Relaxed structures from a DFT study of these cases:
- (diisopropylamino)silane adsorbed on amorphous Si3N4 with 4.3 NH2 and 4.3 NH per nm²
- the reaction N-H* + SiH3(NiPr2) → N-SiH3* + HNiPr2 (SiH3(NiPr2) = (diisopropylamino)silane) on amorphous Si3N4 with 4.3 NH2 and 4.3 NH per nm²
- the reaction N-H* + SiH3(NiPr2) → N-SiH2(NiPr2)* + H2 (SiH3(NiPr2) = (diisopropylamino)silane) on amorphous Si3N4 with 4.3 NH2 and 4.3 NH per nm²

They can include metastable forms and reference structures, such as a clean host or a free molecule. Learned potentials proposed many of the starting structures, and made any amorphous part.

A slab (H30N46Si32), relaxed in r2SCAN+rVV10 with the first 39 atoms held:
108
Lattice="10.7284 0 0 0.5929 10.8538 0 0 0 30" pbc="T T F"
H 2.188 4.547 6
H 5.754 2.33 6.18
H 10.494 4.26 6.169
H 3.997 7.335 6.398
H 6.981 8.052 6.418
H 3.483 2.948 6.589
H 6.258 10.457 6.727
H 5.228 4.858 6.786
Si 1.007 4.578 6.898
H 1.956 8.568 7.009
H 10.335 1.802 7.178
N 3.734 6.919 7.282
Si 5.192 1.868 7.478
N 3.711 2.662 7.536
N 8.811 6.255 7.483
H 2.967 10.382 7.474
N 5.474 0.144 7.553
H 8.732 0.884 7.606
H 11.187 8.916 7.608
N 0.959 6.191 7.706
Si 7.428 7.49 7.714
N 8.138 0.096 7.828
Si 4.791 5.75 7.882
Si 2.231 7.385 7.867
N 10.335 8.554 8.019
N 1.193 3.546 8.275
Si 10.277 6.88 8.401
N 3.258 10.443 8.433
Si 10.619 2.415 8.501
N 6.178 6.616 8.522
Si 6.696 0.455 8.708
N 6.376 2.136 8.839
Si 2.89 3.427 8.774
Si 9.291 9.658 8.783
Si 8.696 4.95 8.914
N 7.897 8.588 8.904
N 9.094 3.269 8.985
N 3.942 4.813 9.137
N 2.371 7.853 9.543
Si 2.262 0.795 9.616
N 0.539 1.139 9.56
Si 3.485 9.26 9.629
Si 7.496 3.029 9.839
N 9.803 5.957 9.787
N 7.273 4.74 9.892
N 3.077 2.26 9.997
N 4.978 8.625 10.002
Si 6.638 8.916 10.04
Si 6.424 6.2 10.217
N 7.097 10.531 10.344
N 9.639 10.524 10.316
Si 3.916 5.098 10.823
N 3.426 10.559 10.809
Si 10.523 0.268 10.89
Si 1.961 7.066 11.093
N 7.039 7.59 11.1
N 5.012 6.284 11.249
N 2.288 5.346 11.261
N 7.786 2.458 11.459
Si 10.04 5.741 11.45
Si 8.418 10.347 11.511
Si 3.647 2.448 11.624
N 4.626 3.792 11.599
Si 4.696 7.943 11.617
N 0.97 9.673 11.577
N 11.106 7.063 11.741
N 10.532 4.112 11.838
N 3.027 7.991 12.139
N 4.734 1.269 12.246
N 10.473 1.346 12.27
Si 9.433 2.774 12.278
Si 4.374 10.705 12.267
Si 1.472 4.267 12.403
Si 10.631 8.582 12.391
N 8.958 8.871 12.377
Si 6.443 1.779 12.546
H 5.074 4.025 12.479
N 8.729 6.026 12.512
Si 7.919 7.51 12.546
N 2.216 2.69 12.579
N 5.256 9.275 12.591
Si 2.14 9.368 12.816
N 7.377 0.392 12.903
Si 1.261 1.399 13.227
H 8.6 5.336 13.244
N 2.93 10.824 13.318
H 5.764 9.118 13.455
H 7.827 10.666 13.718
N 6.189 2.867 13.837
N 9.004 3.202 13.909
N 1.639 5.002 13.942
N 0.86 8.778 13.859
N 7.037 7.644 14.037
H 1.459 5.989 14.051
H 6.91 3.478 14.187
H 6.368 6.91 14.24
H 8.567 2.448 14.429
H 5.366 2.8 14.412
H 9.842 3.461 14.421
N 0.779 1.828 14.832
H 1.404 4.477 14.771
H 7.636 7.76 14.845
H 10.711 1.308 15.18
H 1.529 1.723 15.504
Si 0.585 8.498 15.51
H 9.896 8.074 15.7
H 1.45 7.434 16.095
H 0.798 9.718 16.337

A slab (C6H43N47Si32), relaxed in r2SCAN+rVV10 with the first 39 atoms held:
128
Lattice="10.7284 0 0 0.5929 10.8538 0 0 0 30" pbc="T T F"
H 2.188 4.547 6
H 5.754 2.33 6.18
H 10.494 4.26 6.169
H 3.997 7.335 6.398
H 6.981 8.052 6.418
H 3.483 2.948 6.589
H 6.258 10.457 6.727
H 5.228 4.858 6.786
Si 1.007 4.578 6.898
H 1.956 8.568 7.009
H 10.335 1.802 7.178
N 3.734 6.919 7.282
Si 5.192 1.868 7.478
N 3.711 2.662 7.536
N 8.811 6.255 7.483
H 2.967 10.382 7.474
N 5.474 0.144 7.553
H 8.732 0.884 7.606
H 11.187 8.916 7.608
N 0.959 6.191 7.706
Si 7.428 7.49 7.714
N 8.138 0.096 7.828
Si 4.791 5.75 7.882
Si 2.231 7.385 7.867
N 10.335 8.554 8.019
N 1.193 3.546 8.276
Si 10.277 6.88 8.401
N 3.258 10.443 8.433
Si 10.619 2.415 8.501
N 6.178 6.616 8.522
Si 6.696 0.455 8.708
N 6.376 2.136 8.84
Si 2.89 3.427 8.774
Si 9.291 9.658 8.783
Si 8.696 4.95 8.914
N 7.897 8.588 8.904
N 9.094 3.269 8.985
N 3.942 4.813 9.137
N 2.371 7.853 9.543
Si 2.261 0.796 9.617
N 0.539 1.132 9.556
Si 3.485 9.263 9.631
Si 7.499 3.027 9.84
N 9.795 5.968 9.783
N 7.276 4.741 9.897
N 3.073 2.265 10.005
N 4.979 8.626 10
Si 6.638 8.918 10.04
Si 6.423 6.199 10.215
N 7.102 10.531 10.346
N 9.648 10.515 10.317
Si 3.919 5.093 10.823
N 3.425 10.561 10.81
Si 10.531 0.264 10.9
Si 1.962 7.064 11.096
N 7.035 7.588 11.099
N 5.011 6.283 11.247
N 2.29 5.337 11.259
Si 10.027 5.745 11.437
N 7.794 2.456 11.458
Si 8.426 10.336 11.511
Si 3.645 2.452 11.636
N 4.625 3.794 11.612
Si 4.699 7.943 11.614
N 0.961 9.674 11.618
N 10.513 4.112 11.787
N 11.106 7.047 11.756
N 3.032 7.983 12.14
N 4.734 1.273 12.256
N 10.497 1.356 12.262
Si 9.447 2.758 12.268
Si 4.371 10.706 12.271
Si 1.435 4.246 12.358
Si 10.634 8.569 12.427
N 8.957 8.858 12.379
Si 6.455 1.773 12.549
H 5.103 4.014 12.482
N 8.74 6.032 12.528
Si 7.913 7.51 12.546
N 2.206 2.71 12.592
N 5.258 9.277 12.587
Si 2.141 9.352 12.843
N 7.386 0.385 12.898
H 8.502 5.295 13.181
Si 1.27 1.389 13.27
N 2.935 10.815 13.324
H 5.754 9.118 13.457
H 7.892 10.684 13.736
N 6.232 2.893 13.823
H 0.945 5.92 13.811
N 9.089 3.192 13.92
N 1.363 4.998 13.928
N 0.863 8.781 13.878
N 7.018 7.624 14.033
H 7.055 3.334 14.216
H 6.363 6.877 14.232
H 9.859 3.736 14.298
H 8.973 2.385 14.525
H 5.483 2.743 14.48
H 0.985 8.107 14.62
H 7.598 7.768 14.849
N 0.844 1.641 14.914
H 3.562 4.034 15.063
H 0.896 2.57 15.317
Si 2.424 4.961 15.274
H 2.968 6.346 15.449
H 1.331 0.999 15.523
H 10.577 5.282 15.923
N 1.562 4.426 16.68
H 3.239 2.276 16.894
H 9.954 3.073 16.863
C 10.955 5 16.914
H 0.928 7.015 17.337
H 4.283 4.663 17.403
C 9.981 3.97 17.484
H 8.974 4.39 17.532
H 1.701 1.879 17.669
C 2.614 2.468 17.77
C 10.987 6.269 17.771
H 9.989 6.707 17.85
C 2.281 3.954 17.878
C 3.531 4.778 18.188
H 3.291 5.839 18.274
H 10.26 3.673 18.499
H 3.152 2.123 18.656
H 1.601 4.075 18.727
H 0.604 6.054 18.785
H 3.985 4.448 19.125

A slab (C6H43N47Si32), relaxed in r2SCAN+rVV10 with the first 39 atoms held:
128
Lattice="10.7284 0 0 0.5929 10.8538 0 0 0 30" pbc="T T F"
H 2.188 4.547 6
H 5.754 2.33 6.18
H 10.494 4.26 6.169
H 3.997 7.335 6.398
H 6.981 8.052 6.418
H 3.483 2.948 6.589
H 6.258 10.457 6.727
H 5.228 4.858 6.786
Si 1.007 4.578 6.898
H 1.956 8.568 7.009
H 10.335 1.802 7.178
N 3.734 6.919 7.282
Si 5.192 1.868 7.478
N 3.711 2.662 7.536
N 8.811 6.255 7.483
H 2.967 10.382 7.474
N 5.474 0.144 7.553
H 8.732 0.884 7.606
H 11.187 8.916 7.608
N 0.959 6.191 7.706
Si 7.428 7.49 7.714
N 8.138 0.096 7.828
Si 4.791 5.75 7.882
Si 2.231 7.385 7.867
N 10.335 8.554 8.019
N 1.193 3.546 8.276
Si 10.277 6.88 8.401
N 3.258 10.443 8.433
Si 10.619 2.415 8.501
N 6.178 6.616 8.522
Si 6.696 0.455 8.708
N 6.376 2.136 8.84
Si 2.89 3.427 8.774
Si 9.291 9.658 8.783
Si 8.696 4.95 8.914
N 7.897 8.588 8.904
N 9.094 3.269 8.985
N 3.942 4.813 9.137
N 2.371 7.853 9.543
Si 2.259 0.794 9.617
N 0.537 1.136 9.561
Si 3.486 9.261 9.628
Si 7.497 3.029 9.84
N 9.8 5.962 9.785
N 7.275 4.741 9.894
N 3.069 2.264 10.004
N 4.98 8.625 10
Si 6.639 8.916 10.041
Si 6.424 6.2 10.216
N 7.101 10.53 10.345
N 9.643 10.518 10.319
Si 3.917 5.098 10.82
N 3.426 10.558 10.806
Si 10.523 0.27 10.901
Si 1.961 7.065 11.097
N 7.04 7.587 11.098
N 5.011 6.284 11.246
N 2.287 5.338 11.251
Si 10.03 5.748 11.445
N 7.787 2.461 11.462
Si 8.422 10.337 11.514
Si 3.652 2.452 11.627
N 4.629 3.797 11.601
Si 4.697 7.944 11.615
N 0.96 9.684 11.618
N 10.52 4.118 11.828
N 11.106 7.055 11.756
N 3.031 7.988 12.142
N 4.738 1.271 12.242
N 10.486 1.361 12.27
Si 9.43 2.772 12.286
Si 4.375 10.706 12.263
Si 1.444 4.257 12.38
Si 10.635 8.576 12.427
N 8.955 8.862 12.383
Si 6.447 1.777 12.547
H 5.098 4.025 12.472
N 8.732 6.027 12.522
Si 7.913 7.507 12.549
N 2.229 2.714 12.604
N 5.261 9.277 12.586
Si 2.143 9.365 12.84
N 7.382 0.39 12.901
Si 1.27 1.404 13.244
H 8.579 5.316 13.23
N 2.942 10.832 13.312
H 5.751 9.119 13.46
H 7.852 10.674 13.725
N 6.192 2.868 13.837
N 9.014 3.213 13.916
N 1.465 5.014 13.94
H 1.004 5.921 13.893
N 0.865 8.793 13.88
N 7.011 7.617 14.032
H 6.92 3.465 14.196
H 6.349 6.871 14.214
H 8.592 2.448 14.433
H 5.374 2.791 14.42
H 9.879 3.434 14.409
H 4.066 5.643 14.404
H 1.011 8.091 14.594
N 0.764 1.809 14.84
H 7.587 7.738 14.856
Si 2.812 5.092 15.003
H 4.064 7.925 15.125
H 0.12 1.137 15.241
H 3.137 3.693 15.424
H 1.533 1.943 15.484
H 2.759 8.832 15.897
C 3.656 8.24 16.089
N 2.385 6.125 16.313
H 10.64 7.311 16.329
H 0.669 4.994 16.469
H 5.187 5.972 16.542
H 4.394 8.89 16.567
C 3.341 7.033 16.968
C 1.194 5.733 17.087
C 10.966 6.907 17.289
C 4.624 6.324 17.411
H 10.081 6.59 17.845
H 2.849 7.407 17.872
H 0.709 7.716 17.852
H 4.399 5.462 18.039
H 5.269 7.003 17.973
H 2.184 4.194 18.253
C 1.534 5.056 18.415
H 0.624 4.709 18.909
H 2.038 5.742 19.099

A slab (C6H45N47Si32), relaxed in r2SCAN+rVV10 with the first 39 atoms held:
130
Lattice="10.7284 0 0 0.5929 10.8538 0 0 0 30" pbc="T T F"
H 2.188 4.547 6
H 5.754 2.33 6.18
H 10.494 4.26 6.169
H 3.997 7.335 6.398
H 6.981 8.052 6.418
H 3.483 2.948 6.589
H 6.258 10.457 6.727
H 5.228 4.858 6.786
Si 1.007 4.578 6.898
H 1.956 8.568 7.009
H 10.335 1.802 7.178
N 3.734 6.919 7.282
Si 5.192 1.868 7.478
N 3.711 2.662 7.536
N 8.811 6.255 7.483
H 2.967 10.382 7.474
N 5.474 0.144 7.553
H 8.732 0.884 7.606
H 11.187 8.916 7.608
N 0.959 6.191 7.706
Si 7.428 7.49 7.714
N 8.138 0.096 7.828
Si 4.791 5.75 7.882
Si 2.231 7.385 7.867
N 10.335 8.554 8.019
N 1.193 3.546 8.276
Si 10.277 6.88 8.401
N 3.258 10.443 8.433
Si 10.619 2.415 8.501
N 6.178 6.616 8.522
Si 6.696 0.455 8.708
N 6.376 2.136 8.84
Si 2.89 3.427 8.774
Si 9.291 9.658 8.783
Si 8.696 4.95 8.914
N 7.897 8.588 8.904
N 9.094 3.269 8.985
N 3.942 4.813 9.137
N 2.371 7.853 9.543
Si 2.264 0.795 9.616
N 0.543 1.141 9.56
Si 3.486 9.259 9.627
Si 7.495 3.03 9.838
N 9.798 5.965 9.789
N 7.276 4.743 9.896
N 3.075 2.263 10.001
N 4.98 8.625 9.993
Si 6.636 8.92 10.037
Si 6.422 6.201 10.217
N 7.103 10.532 10.342
N 9.647 10.531 10.308
Si 3.92 5.092 10.824
N 3.427 10.556 10.805
Si 10.528 0.273 10.893
Si 1.969 7.065 11.102
N 7.021 7.598 11.111
N 5.009 6.283 11.241
N 2.296 5.343 11.275
N 7.787 2.456 11.458
Si 10.035 5.746 11.451
Si 8.43 10.34 11.501
Si 3.655 2.451 11.625
N 4.642 3.79 11.597
Si 4.709 7.943 11.614
N 0.969 9.685 11.598
N 10.523 4.115 11.824
N 0.387 7.05 11.761
N 3.038 7.995 12.138
N 4.74 1.265 12.235
N 10.484 1.358 12.268
Si 9.434 2.774 12.273
N 8.973 8.863 12.346
Si 4.377 10.706 12.26
Si 1.459 4.266 12.399
Si 10.645 8.578 12.407
Si 6.449 1.764 12.535
H 5.078 4.022 12.485
N 8.734 6.038 12.528
Si 7.924 7.523 12.545
N 2.228 2.708 12.592
N 5.247 9.276 12.597
Si 2.148 9.372 12.825
N 7.382 0.378 12.893
Si 1.271 1.404 13.226
H 8.549 5.323 13.222
N 2.939 10.839 13.306
H 5.853 9.151 13.401
H 7.849 10.658 13.714
N 6.188 2.84 13.836
N 9.007 3.194 13.908
N 0.862 8.814 13.866
N 1.543 4.975 13.975
N 7.069 7.725 14.042
H 4.676 5.63 14.134
H 1.04 5.842 14.107
H 6.93 3.404 14.222
H 6.342 7.059 14.278
H 8.596 2.422 14.422
H 9.85 3.452 14.412
H 5.425 2.659 14.469
H 0.983 8.104 14.574
H 1.351 4.334 14.735
N 0.794 1.824 14.84
H 7.671 7.834 14.848
H 3.055 7.186 15.099
H 10.761 1.256 15.192
H 1.564 1.742 15.494
Si 4.805 5.222 15.553
H 4.499 9.118 15.576
H 4.02 3.964 15.757
H 6.221 4.876 15.858
H 2.806 9.526 15.857
C 3.267 7.43 16.148
C 3.635 8.91 16.21
N 4.391 6.565 16.534
H 1.181 7.78 16.671
H 1.704 6.089 16.831
C 2.009 7.129 16.964
H 3.871 9.222 17.232
H 6.369 8.252 17.283
H 7.034 6.614 17.362
C 6.353 7.318 17.846
C 4.936 6.746 17.887
H 2.181 7.299 18.03
H 5.515 4.687 18.277
H 4.3 7.481 18.39
C 4.878 5.462 18.712
H 3.858 5.078 18.758
H 6.728 7.511 18.854
H 5.229 5.639 19.731
